Relaxed structures: R-3m HgIn(11-20) on Im-3m W(110)

2 cells of HgIn(11-20) on 8 of W(110), with [2-201] along [001]; the film is strained by +4.5% and −1.8% in the plane and −1.0% along its normal. The learned potential PET-MAD placed the film on the substrate, for up to three pairs of terminations. DFT then relaxed up to 6 Å on each side of the interface, with the rest of the substrate held and the rest of the film rigid, and the same atoms of each slab alone.

The interface (14 Hg, 14 In and 48 W atoms), relaxed in r2SCAN+rVV10:
76
Lattice="-3.6475 -5.1584 0 5.4713 -7.7376 0 0 0 38.4" pbc="T T F"
W -0.911 -9.024 7.218
W 1.825 -9.024 7.218
W -1.823 -6.445 7.218
W 0.913 -6.445 7.218
W 3.648 -6.445 7.218
W -2.735 -3.866 7.218
W 0.001 -3.866 7.218
W -0.911 -1.287 7.218
W 0.913 -10.315 9.369
W 0.001 -7.736 9.369
W 2.737 -7.736 9.369
W -3.646 -5.157 9.369
W -0.911 -5.157 9.369
W 1.825 -5.157 9.369
W -1.823 -2.578 9.369
W 0.913 -2.578 9.369
W 1.824 -9.027 11.597
W -1.824 -6.448 11.597
W 0.912 -6.448 11.597
W 3.647 -6.448 11.597
W -2.736 -3.869 11.597
W 0 -3.869 11.597
W 2.736 -3.869 11.597
W -0.912 -1.29 11.597
W 0.913 -10.32 13.835
W 3.647 -10.316 13.833
W 0.001 -7.739 13.828
W 2.736 -7.74 13.834
W -0.914 -5.159 13.832
W 1.824 -5.158 13.829
W 0.909 -2.578 13.833
W -0.001 0 13.836
W -0.908 -9.026 16.047
W 1.824 -9.032 16.075
W 4.557 -9.021 16.076
W -1.824 -6.453 16.062
W 0.914 -6.447 16.052
W 3.643 -6.449 16.067
W -2.734 -3.869 16.077
W -0.004 -3.872 16.062
W 0.01 -7.77 18.225
W 5.47 -7.736 18.242
W 1.808 -5.136 18.223
W 0.914 -2.568 18.243
W 0.907 -10.345 18.273
W 3.644 -10.314 18.272
W 2.737 -7.714 18.293
W -0.908 -5.178 18.279
Hg -0.837 -9.095 20.633
In 0.927 -6.461 20.599
In 2.34 -9.394 20.716
Hg -2.339 -6.117 20.658
In -0.463 -3.535 20.654
Hg 4.232 -6.856 20.768
Hg 0.772 -6.456 23.376
In -2.439 -6.148 23.429
In 2.497 -3.821 23.374
Hg -0.61 -3.599 23.455
In 2.479 -9.268 23.711
Hg 4.299 -6.669 23.674
Hg 0.43 -8.157 25.81
In 2.254 -5.578 25.81
In -2.305 -4.288 25.81
Hg -0.482 -1.709 25.81
Hg 0.885 -11.381 27.543
In 2.712 -8.808 27.532
In -1.847 -7.518 27.532
Hg -0.027 -4.933 27.543
Hg 0.439 -8.151 29.348
In 2.255 -5.573 29.32
In -2.305 -4.284 29.32
Hg -0.473 -1.703 29.348
In 2.716 -8.805 31.105
In -1.844 -7.515 31.105
Hg 0.885 -11.375 31.221
Hg -0.027 -4.927 31.221

The strained slab of R-3m HgIn(11-20) alone (14 Hg and 14 In atoms), relaxed in r2SCAN+rVV10:
28
Lattice="-3.6475 -5.1584 0 5.4713 -7.7376 0 0 0 24" pbc="T T F"
Hg -0.1 -6.796 6.573
Hg 1.816 -9.417 6.877
In 2.733 -5.579 7.021
Hg -1.864 -4.205 6.988
In 0.837 -2.903 7.039
In 4.524 -8.082 7.422
Hg 1.155 -6.702 9.432
In -0.887 -8.925 9.527
In -2.465 -6.213 9.633
Hg -0.311 -4.074 9.826
Hg 1.013 -11.381 9.887
In 2.941 -9.133 10.033
Hg 0.489 -8.158 12.081
In 2.313 -5.579 12.081
In -2.247 -4.29 12.081
Hg -0.423 -1.71 12.081
Hg 0.944 -11.383 13.814
In 2.771 -8.809 13.803
In -1.788 -7.519 13.803
Hg 0.032 -4.935 13.814
Hg 0.497 -8.153 15.619
In 2.314 -5.575 15.591
In -2.246 -4.285 15.591
Hg -0.415 -1.705 15.619
In 2.775 -8.806 17.375
In -1.785 -7.516 17.375
Hg 0.943 -11.376 17.492
Hg 0.031 -4.928 17.492
